Relaxed surfaces of ScPd2Zr2 (I4/mmm)

Miller indices refer to the conventional cell with roughly a = 3.3 Å, c = 17.9 Å. A slab's termination, or an adsorbate's site, needn't be the most stable one. Unless it was free, the lattice is the bulk crystal's, which may come from another functional.

A (105) slab (12 Pd, 6 Sc and 12 Zr atoms), relaxed in r2SCAN:
30
Lattice="3.2759 0 0 -1.638 12.1415 0 0 0 27.3052" pbc="T T F"
Zr 0 2.553 7.538
Sc 1.638 9.93 7.599
Pd 1.638 0.139 7.741
Zr 1.638 5.248 7.664
Pd 0 7.648 7.957
Zr 0 0.276 9.901
Pd 0 5.263 9.896
Pd 0 10.017 9.915
Zr 1.638 2.955 10.105
Sc 1.638 7.693 10.088
Zr 1.638 10.259 12.343
Sc 1.638 5.517 12.407
Zr 1.638 0.784 12.52
Pd 0 7.891 12.46
Pd 0 3.24 12.6
Pd 0 5.576 14.706
Pd 0 0.924 14.845
Zr 1.638 8.031 14.785
Sc 1.638 3.298 14.899
Zr 0 10.698 14.962
Sc 1.638 1.122 17.218
Zr 1.638 5.86 17.2
Pd 0 3.552 17.409
Zr 0 8.539 17.404
Pd 1.638 10.94 17.39
Pd 0 1.167 19.348
Zr 1.638 3.568 19.641
Pd 1.638 8.676 19.564
Sc 0 11.027 19.706
Zr 0 6.262 19.768

A (215) slab (16 Pd, 8 Sc and 16 Zr atoms), relaxed in r2SCAN:
40
Lattice="7.3251 0 0 -3.6626 9.6829 0 0 0 24.6127" pbc="T T F"
Sc 4.519 0.476 7.618
Zr 3.6 6.74 7.625
Pd -1.339 8.315 7.728
Zr 1.582 4.169 7.78
Pd -0.707 2.37 7.911
Sc 1.425 0.994 8.813
Zr 0.737 6.926 8.818
Pd 3.643 2.736 8.977
Zr -1.508 4.779 8.952
Pd 2.822 8.864 9.011
Zr -2.13 7.638 10.197
Pd 0.102 9.624 10.182
Sc 5.929 1.675 10.328
Pd 0.769 3.65 10.316
Zr 2.992 5.422 10.312
Pd 0.767 0.347 11.547
Sc 2.892 2.228 11.564
Pd 5.215 4.018 11.626
Zr 2.169 8.159 11.589
Zr 0.002 5.928 11.688
Zr -0.734 8.743 12.925
Pd 5.04 0.969 12.986
Sc 0.038 2.759 13.049
Zr 4.423 6.511 13.024
Pd 2.164 4.641 13.065
Pd 2.161 1.337 14.297
Sc 4.326 3.313 14.284
Zr 3.6 9.248 14.301
Pd -0.835 5.046 14.43
Zr 1.397 7.032 14.416
Pd -0.713 2.251 15.635
Pd 3.771 5.806 15.601
Zr 4.438 0.208 15.661
Sc 1.505 3.994 15.799
Zr -1.469 7.744 15.795
Pd 3.637 2.617 16.702
Zr 1.348 0.818 16.832
Pd 0.606 6.355 16.885
Sc -1.589 4.512 16.995
Zr 2.993 7.931 16.988

A (110) slab (12 Pd, 6 Sc and 12 Zr atoms), relaxed in r2SCAN:
30
Lattice="4.6328 0 0 -2.3164 8.9635 0 0 0 26.5821" pbc="T T F"
Sc 0 0 7.374
Zr 0 3.313 7.626
Zr 2.316 5.65 7.626
Pd 2.316 1.688 7.667
Pd 0 7.275 7.667
Pd 0 1.553 9.726
Pd 2.316 7.411 9.726
Sc 2.316 0 9.809
Zr 2.316 3.436 9.822
Zr 0 5.528 9.822
Sc 0 0 12.13
Pd 2.316 1.657 12.138
Zr 0 3.419 12.137
Zr 2.316 5.544 12.137
Pd 0 7.307 12.138
Pd 0 1.657 14.444
Zr 2.316 3.419 14.445
Zr 0 5.544 14.445
Pd 2.316 7.307 14.444
Sc 2.316 0 14.452
Sc 0 0 16.773
Zr 0 3.436 16.76
Zr 2.316 5.528 16.76
Pd 2.316 1.553 16.856
Pd 0 7.411 16.856
Pd 0 1.688 18.915
Pd 2.316 7.275 18.915
Zr 2.316 3.313 18.956
Zr 0 5.65 18.956
Sc 2.316 0 19.208

A (1 1 10) slab (16 Pd, 8 Sc and 16 Zr atoms), relaxed in r2SCAN:
40
Lattice="4.6328 0 0 0 14.6454 0 0 0 25.1738" pbc="T T F"
Zr 0 2.229 7.513
Sc 0 11.161 7.717
Pd 0 14.011 7.84
Zr 0 5.365 7.968
Pd 0 8.267 8.089
Zr 2.316 0.345 8.858
Sc 2.316 9.198 9.029
Pd 2.316 11.996 9.017
Zr 2.316 3.462 9.064
Pd 2.316 6.356 9.28
Pd 0 10.323 10.365
Zr 0 13.155 10.355
Zr 0 1.661 10.53
Pd 0 4.575 10.545
Sc 0 7.409 10.56
Pd 2.316 8.414 11.79
Zr 2.316 11.272 11.751
Pd 2.316 2.733 11.878
Sc 2.316 5.517 11.881
Zr 2.316 14.416 11.957
Zr 0 9.369 13.217
Sc 0 3.623 13.293
Pd 0 6.407 13.295
Pd 0 0.726 13.383
Zr 0 12.513 13.423
Sc 2.316 1.731 14.614
Pd 2.316 4.565 14.629
Zr 2.316 7.479 14.643
Zr 2.316 10.631 14.818
Pd 2.316 13.463 14.809
Pd 0 2.784 15.894
Zr 0 5.678 16.109
Sc 0 14.588 16.145
Pd 0 11.789 16.157
Zr 0 8.795 16.316
Pd 2.316 0.873 17.084
Zr 2.316 3.775 17.206
Pd 2.316 9.774 17.334
Sc 2.316 12.625 17.457
Zr 2.316 6.911 17.661

A (325) slab (24 Pd, 12 Sc and 24 Zr atoms), relaxed in r2SCAN:
60
Lattice="9.258 0 0 0.5796 11.7972 0 0 0 24.7656" pbc="T T F"
Sc 9.174 4.625 7.555
Pd 1.806 2.372 7.704
Zr 3.687 11.62 7.698
Zr 5.963 9.283 7.824
Pd 7.744 7.038 7.897
Sc 9.288 9.186 8.397
Zr 5.373 1.955 8.534
Zr 3.221 4.458 8.456
Pd 1.491 6.65 8.571
Pd 7.531 11.39 8.679
Sc 8.735 1.721 9.094
Zr 3.276 8.839 9.173
Pd 7.104 4.117 9.255
Zr 5.425 6.613 9.391
Pd 1.691 11.203 9.39
Pd 0.92 4.059 10.007
Zr 2.746 1.742 10.167
Sc 8.666 6.429 10.256
Pd 7.215 8.808 10.316
Zr 5.256 11.078 10.265
Pd 6.502 1.563 10.977
Zr 4.811 3.89 11.048
Zr 2.73 6.216 11.026
Pd 0.991 8.649 11.04
Sc 8.647 10.964 11.105
Pd 0.361 1.406 11.757
Sc 8.101 3.692 11.843
Pd 6.412 6.109 11.927
Zr 2.661 10.79 11.93
Zr 4.714 8.434 11.958
Zr 4.279 1.15 12.836
Zr 2.226 3.505 12.808
Pd 0.528 5.83 12.839
Sc 8.096 8.247 12.923
Pd 6.579 10.534 13.008
Sc 7.55 0.976 13.66
Pd 5.948 3.291 13.725
Zr 4.209 5.723 13.74
Zr 2.128 8.049 13.718
Pd 9.695 10.376 13.789
Pd 8.983 3.132 14.449
Zr 1.684 0.862 14.501
Sc 7.532 5.511 14.51
Zr 4.193 10.198 14.599
Pd 6.02 7.881 14.759
Pd 5.248 0.737 15.376
Zr 1.515 5.326 15.374
Pd 9.093 7.823 15.511
Zr 3.664 3.101 15.592
Sc 7.463 10.218 15.672
Pd 8.666 0.55 16.086
Pd 5.448 5.29 16.195
Zr 1.566 9.985 16.232
Zr 3.719 7.482 16.309
Sc 6.91 2.753 16.369
Zr 0.977 2.657 16.941
Pd 8.453 4.902 16.869
Zr 3.253 0.32 17.067
Pd 5.133 9.568 17.062
Sc 7.023 7.314 17.21

A (3 1 10) slab (24 Pd, 12 Sc and 24 Zr atoms), relaxed in r2SCAN:
60
Lattice="10.3524 0 0 0 10.3593 0 0 0 25.0244" pbc="T T F"
Zr 2.746 10.256 7.622
Sc 9.386 4.292 7.71
Pd 0.946 2.16 7.802
Zr 5.344 8.344 7.884
Pd 7.311 6.175 7.989
Sc 8.849 1.07 8.407
Zr 2.509 7.282 8.398
Zr 4.826 5.207 8.538
Pd 0.47 9.369 8.667
Pd 7.011 3.19 8.769
Zr 4.312 2.075 9.325
Zr 1.993 4.192 9.287
Sc 8.321 8.275 9.273
Pd 6.41 0.052 9.402
Pd 10.308 6.191 9.403
Zr 1.429 1.094 10.229
Pd 9.691 3.13 10.191
Sc 7.748 5.2 10.391
Pd 5.685 7.185 10.397
Zr 3.717 9.349 10.356
Pd 9.124 0.054 11.021
Pd 5.133 4.184 11.093
Zr 0.855 8.297 11.098
Sc 7.234 2.1 11.189
Zr 3.209 6.235 11.252
Pd 4.662 1.199 11.906
Pd 8.593 7.395 11.911
Zr 0.328 5.167 11.968
Sc 6.685 9.374 11.995
Zr 2.714 3.153 12.122
Zr 10.216 2.027 12.902
Sc 6.245 6.165 13.03
Zr 2.25 0.012 13.056
Pd 8.268 3.981 13.119
Pd 4.338 8.144 13.113
Sc 5.696 3.079 13.835
Zr 9.721 9.304 13.773
Pd 7.797 0.995 13.931
Zr 1.723 7.242 13.926
Pd 3.806 5.126 14.003
Pd 7.245 8.354 14.627
Sc 5.182 10.339 14.633
Zr 9.213 6.19 14.668
Pd 3.239 2.05 14.834
Zr 1.149 4.085 14.795
Pd 6.52 5.128 15.623
Pd 2.623 9.348 15.622
Zr 0.584 0.987 15.737
Zr 8.618 3.105 15.699
Sc 4.61 7.264 15.751
Pd 5.919 1.99 16.256
Pd 2.107 6.17 16.358
Zr 8.104 10.332 16.486
Sc 4.081 4.11 16.618
Zr 0.069 8.257 16.626
Pd 5.619 9.364 17.035
Zr 7.586 7.195 17.141
Pd 1.632 3.019 17.222
Sc 3.545 0.888 17.315
Zr 10.184 5.283 17.402

A (318) slab (44 Pd, 22 Sc and 44 Zr atoms), relaxed in r2SCAN:
110
Lattice="10.3593 0 0 -4.1437 19.7499 0 0 0 25.399" pbc="T T F"
Zr 8.241 9.188 7.769
Pd 7.307 1.11 7.924
Zr 6.362 6.7 7.912
Sc 9.387 2.928 8.016
Pd 0.119 10.954 8.119
Sc 2.245 12.805 8.165
Pd 0.936 5.041 8.468
Zr 3.164 6.982 8.504
Zr -2.217 19.501 8.524
Zr 5.215 9.441 8.557
Pd 4.122 14.875 8.604
Zr 6.289 16.79 8.566
Pd 4.266 1.238 8.803
Sc 6.224 3.372 8.883
Sc -0.991 13.357 8.915
Pd 7.339 11.342 9.025
Pd 8.324 5.241 9.138
Zr 3.096 17.325 9.251
Zr -0.052 7.417 9.41
Pd 1.164 15.123 9.383
Zr 5.165 19.566 9.351
Zr 2.112 9.68 9.513
Sc 3.016 3.714 9.589
Pd 0.85 1.872 9.695
Pd 4.075 11.767 9.851
Sc 6.178 13.724 9.875
Pd 4.987 5.58 10.003
Pd -2.106 15.634 10.169
Zr -0.029 17.761 10.163
Zr 6.269 0.345 10.323
Zr 7.286 7.99 10.405
Pd 8.293 2.521 10.542
Zr -0.937 10.262 10.483
Pd 1.121 12.347 10.61
Sc 0.017 4.364 10.821
Pd 2.127 6.331 11.029
Sc 3.148 14.251 10.969
Pd 5.161 16.394 10.969
Zr -3.086 18.244 11.185
Zr 3.132 0.806 11.254
Zr 4.226 8.262 11.274
Pd 5.229 2.876 11.446
Zr 6.228 10.724 11.408
Pd -1.984 12.82 11.478
Sc 7.209 4.895 11.678
Sc 0.03 14.68 11.758
Pd 2.082 16.831 11.785
Pd -0.882 6.677 12.002
Zr -0.038 1.275 12.205
Pd 2.136 3.28 12.213
Zr 4.15 18.655 12.162
Zr 1.078 8.663 12.266
Zr 3.088 11.046 12.332
Sc 4.144 5.216 12.7
Pd 5.105 13.02 12.668
Sc -3.108 15.091 12.7
Pd -0.961 17.163 12.731
Zr 7.209 1.77 13.133
Zr 1.056 19.137 13.067
Pd 6.152 7.152 13.186
Zr 8.325 9.157 13.194
Zr -0.006 11.528 13.237
Pd 9.17 3.756 13.397
Pd 2.062 13.351 13.614
Sc 4.114 15.503 13.641
Sc 1.079 5.538 13.721
Pd 6.127 17.363 13.921
Pd 3.059 7.557 13.953
Zr -2.084 19.458 13.991
Zr 4.061 2.171 14.125
Zr 5.155 9.627 14.145
Zr 7.229 11.939 14.214
Pd 6.161 4.102 14.37
Pd -1.017 13.788 14.43
Sc 0.996 15.932 14.43
Sc 8.27 6.069 14.578
Pd 3.023 17.836 14.789
Zr 9.224 0.17 14.916
Pd -0.006 7.912 14.857
Zr 1.001 2.442 14.994
Zr 2.019 10.088 15.076
Zr 4.172 12.422 15.236
Pd 6.25 14.549 15.23
Pd 3.3 4.853 15.396
Sc -2.034 16.459 15.524
Pd 0.069 18.416 15.548
Pd 7.438 8.56 15.704
Sc 5.272 6.719 15.81
Zr 6.175 0.752 15.886
Zr 8.339 3.015 15.989
Zr -1.021 10.616 16.048
Pd 2.979 15.059 16.016
Zr 1.047 12.858 16.148
Pd -0.036 5.191 16.261
Pd -3.195 18.84 16.374
Sc 2.063 7.06 16.516
Sc 5.135 16.825 16.484
Pd 4.021 9.195 16.596
Zr 3.072 0.991 16.842
Zr -2.145 13.393 16.833
Pd 0.021 15.307 16.795
Zr 5.123 3.45 16.895
Pd 7.351 5.392 16.931
Zr 6.361 10.681 16.875
Sc 1.898 17.377 17.234
Pd 4.025 19.229 17.28
Sc -1.1 7.505 17.383
Zr 1.926 3.732 17.487
Pd 0.98 9.323 17.475
Zr 0.046 1.244 17.63

A (001) slab (4 Pd, 2 Sc and 4 Zr atoms), relaxed in r2SCAN with the first 4 atoms held:
10
Lattice="3.2759 0 0 0 3.2759 0 0 0 31.2823" pbc="T T F"
Zr 1.638 1.638 13.036
Pd 0 0 14.819
Sc 1.638 1.638 16.463
Pd 0 0 18.108
Sc 0 0 7.554
Pd 1.638 1.638 8.961
Zr 0 0 10.912
Zr 1.638 1.638 19.905
Zr 0 0 22.04
Pd 1.638 1.638 23.506

A (1 0 17) slab (22 Pd, 11 Sc and 22 Zr atoms), relaxed in r2SCAN with the first 25 atoms held:
55
Lattice="3.2759 0 0 -1.638 29.2523 0 0 0 28.9336" pbc="T T F"
Zr 0 1.325 12.208
Pd 1.638 6.548 12.399
Sc 0 11.73 12.459
Pd 1.638 16.911 12.519
Zr 0 22.135 12.71
Zr 1.638 27.459 13.212
Pd 1.638 3.43 13.403
Sc 0 8.611 13.463
Pd 1.638 13.793 13.523
Zr 0 19.017 13.714
Zr 1.638 24.34 14.216
Pd 1.638 0.312 14.407
Sc 0 5.493 14.467
Pd 1.638 10.675 14.527
Zr 0 15.898 14.718
Zr 1.638 21.222 15.219
Pd 0 26.446 15.411
Sc 0 2.375 15.471
Pd 1.638 7.556 15.53
Zr 0 12.78 15.722
Zr 1.638 18.104 16.223
Pd 0 23.327 16.415
Pd 1.638 4.438 16.534
Sc 1.638 28.509 16.474
Zr 0 9.662 16.726
Pd 0 3.555 7.916
Pd 0 0.275 8.822
Zr 1.638 5.548 8.871
Zr 1.638 2.291 9.695
Pd 1.638 26.387 9.793
Zr 0 7.689 10.313
Sc 0 18.228 10.654
Zr 0 28.387 10.702
Pd 1.638 23.2 10.828
Zr 0 4.478 11.23
Pd 1.638 9.63 11.624
Sc 0 14.961 11.637
Pd 1.638 20.054 11.675
Zr 0 25.251 11.672
Zr 1.638 15.017 17.195
Pd 1.638 1.36 17.312
Sc 1.638 25.311 17.297
Pd 0 20.151 17.619
Zr 0 6.522 17.71
Zr 1.638 11.876 18.226
Sc 1.638 22.184 18.341
Zr 0 3.307 18.615
Pd 0 17.093 18.684
Zr 1.638 8.717 19.249
Pd 0 13.96 19.23
Sc 1.638 19.04 19.485
Zr 1.638 5.45 20.067
Pd 0 10.765 20.092
Sc 1.638 15.724 20.363
Pd 0 7.442 21.018

A (217) slab (36 Pd, 18 Sc and 36 Zr atoms), relaxed in r2SCAN:
90
Lattice="10.3524 0 0 -1.0366 14.6136 0 0 0 26.4449" pbc="T T F"
Sc 9.148 14.527 7.684
Pd 8.411 1.983 7.955
Zr 6.531 4.157 8.023
Pd 7.537 9.483 7.974
Zr 5.943 11.636 8.049
Zr 3.327 13.437 8.49
Zr 4.027 6.116 8.568
Sc 0.511 2.965 8.699
Sc -0.082 10.183 8.705
Pd 2.3 0.788 8.806
Pd 2.052 8.244 8.878
Zr 6.922 7.07 9.112
Pd 8.338 12.396 9.078
Pd 8.812 4.922 9.175
Zr 6.143 14.426 9.189
Zr 4.912 1.907 9.561
Zr 4.575 9.106 9.596
Pd 2.383 11.173 9.812
Pd 2.868 3.939 9.914
Sc 0.963 6.015 9.932
Sc 0.502 13.208 10.091
Pd 9.933 0.672 10.249
Pd 9.39 8.053 10.309
Zr 7.888 2.705 10.489
Zr 7.395 10.072 10.494
Zr 5.618 4.808 10.849
Zr 5.007 12.079 10.894
Pd 3.1 14.248 11.083
Pd 3.417 6.784 11.203
Sc 2.042 1.605 11.343
Sc 1.567 8.916 11.338
Pd -0.374 10.929 11.343
Pd 0.148 3.639 11.4
Zr 8.486 5.736 11.747
Zr 7.877 13.052 11.752
Zr 6.137 7.741 12.099
Zr 6.577 0.474 12.161
Pd 4.556 2.487 12.292
Pd 4.056 9.701 12.295
Sc 2.587 4.571 12.576
Sc 2.061 11.89 12.552
Pd 0.696 6.622 12.751
Pd 0.099 13.938 12.804
Zr 9.468 1.409 13.023
Zr 8.99 8.739 13.012
Zr 7.104 3.438 13.422
Zr 6.545 10.722 13.433
Pd 5.084 5.523 13.641
Pd 4.487 12.839 13.694
Sc 3.632 0.277 13.869
Sc 3.122 7.571 13.893
Pd 1.127 9.76 14.15
Pd 1.663 2.36 14.153
Zr 9.995 4.373 14.284
Zr 9.399 11.72 14.346
Zr 7.658 6.409 14.693
Zr 7.05 13.725 14.697
Pd 6.071 1.208 15.045
Sc 4.177 3.242 15.102
Pd 5.557 8.532 15.102
Sc 3.617 10.544 15.107
Pd 1.766 12.677 15.242
Pd 2.083 5.213 15.362
Zr 0.602 0.039 15.596
Zr 0.176 7.382 15.551
Zr 8.684 2.142 15.956
Zr 8.14 9.389 15.951
Pd 6.145 11.408 16.136
Pd 6.639 4.176 16.196
Sc 4.681 6.253 16.354
Pd 3.351 0.908 16.531
Sc 4.22 13.446 16.513
Pd 2.8 8.288 16.633
Zr 0.608 10.355 16.849
Zr 1.308 2.94 16.884
Zr 9.392 5.034 17.256
Zr 8.613 12.391 17.333
Pd 6.724 14.539 17.27
Pd 7.198 7.065 17.367
Pd 3.919 4.06 17.639
Pd 3.131 11.217 17.567
Sc 5.709 1.882 17.745
Sc 5.266 9.278 17.74
Zr 1.157 13.345 17.877
Zr 1.856 6.024 17.955
Zr 10.041 0.69 18.422
Zr 9.593 7.825 18.396
Pd 8.161 2.865 18.49
Pd 7.998 9.978 18.471
Sc 6.387 4.934 18.761

A (318) slab (22 Pd, 11 Sc and 22 Zr atoms), relaxed in r2SCAN:
55
Lattice="10.3524 0 0 -3.1099 9.8815 0 0 0 25.2879" pbc="T T F"
Zr 2.63 0.858 7.59
Pd 0.356 2.412 7.995
Sc 8.258 3.866 8.044
Pd 5.734 5.071 8.527
Zr 0.131 7.647 8.505
Zr 3.276 6.581 8.554
Sc 8.774 0.634 8.814
Pd -2.172 9.19 8.889
Pd 6.418 2.146 9.24
Zr 3.721 3.351 9.246
Zr 0.953 4.704 9.36
Pd -1.602 5.902 9.76
Sc 6.273 7.357 9.804
Zr 4.285 0.223 10.024
Pd 3.847 8.77 10.127
Zr 1.403 1.599 10.356
Pd 9.089 2.934 10.48
Sc 6.646 4.286 10.869
Pd 4.055 5.685 10.988
Zr 1.622 7.096 11.17
Zr -1.213 8.349 11.298
Pd 6.493 9.751 11.376
Sc 7.193 1.217 11.663
Pd 4.573 2.539 11.734
Zr 2.206 3.992 12.155
Zr -0.681 5.187 12.237
Pd 7.219 6.545 12.498
Sc 4.651 7.98 12.644
Pd 2.083 9.415 12.79
Zr 2.74 0.891 13.051
Zr -0.146 2.086 13.133
Pd 7.839 3.539 13.554
Sc 5.219 4.862 13.625
Pd 2.809 6.209 13.912
Zr 0.163 7.611 13.99
Zr -2.672 8.864 14.118
Pd 8.357 0.393 14.299
Sc 5.766 1.792 14.419
Pd 3.323 3.144 14.808
Zr 0.657 4.48 14.932
Pd 5.455 7.19 15.161
Zr 8.127 5.855 15.263
Pd 3.662 0.176 15.528
Sc 3.029 8.603 15.484
Zr 1.106 1.374 15.928
Zr 8.691 2.727 16.042
Pd 5.994 3.932 16.048
Pd 1.121 6.769 16.399
Sc 3.638 5.444 16.474
Zr 6.026 9.379 16.734
Pd 6.678 1.008 16.761
Zr -1.181 8.313 16.782
Sc 4.154 2.212 17.244
Pd 1.703 3.667 17.293
Zr -0.57 5.221 17.698

A (318) slab (22 Pd, 11 Sc and 22 Zr atoms), relaxed in r2SCAN with the first 21 atoms held:
55
Lattice="10.3524 0 0 -3.1099 9.8815 0 0 0 25.1513" pbc="T T F"
Pd 5.557 7.179 10.569
Sc 3.096 8.577 10.819
Pd 3.745 0.093 11.069
Zr 1.165 1.453 11.261
Zr 8.655 2.724 11.317
Pd 6.075 4.084 11.509
Sc 3.614 5.482 11.759
Pd 1.154 6.879 12.009
Zr -1.426 8.239 12.202
Zr 6.064 9.511 12.257
Pd 6.593 0.989 12.449
Sc 4.133 2.387 12.7
Pd 1.672 3.784 12.95
Zr -0.908 5.144 13.142
Zr 6.582 6.416 13.197
Pd 4.002 7.776 13.39
Sc 1.541 9.173 13.64
Pd 2.19 0.689 13.89
Zr -0.39 2.049 14.082
Zr 7.1 3.321 14.138
Pd 4.52 4.681 14.33
Zr 2.072 4.132 7.744
Zr -0.834 5.063 7.694
Pd 7.174 6.676 8.027
Sc 4.741 8.084 8.065
Zr 2.781 0.892 8.498
Zr -0.109 2.116 8.489
Pd 2.177 9.258 8.487
Pd 7.756 3.528 8.94
Sc 5.274 4.893 8.913
Pd 2.919 6.301 9.2
Zr 0.197 7.587 9.389
Zr -2.627 8.951 9.421
Pd 8.312 0.353 9.726
Sc 5.771 1.734 9.736
Pd 3.292 3.135 9.972
Zr 0.6 4.538 10.333
Zr 8.124 5.86 10.411
Sc 2.053 6.077 14.531
Pd -0.442 7.462 14.816
Zr 7.352 8.826 15.025
Zr 7.567 0.248 15.097
Pd 4.919 1.633 15.24
Sc 2.418 3.003 15.614
Pd -0.041 4.503 15.668
Zr 7.77 5.742 15.996
Zr 4.977 7.04 16.005
Pd 2.297 8.282 16.023
Pd 0.489 1.156 16.5
Sc -0.028 9.772 16.456
Zr 8.548 2.838 16.777
Zr 5.444 3.893 16.778
Pd 2.975 5.338 16.852
Sc 0.454 6.582 17.313
Pd -1.858 8.055 17.395
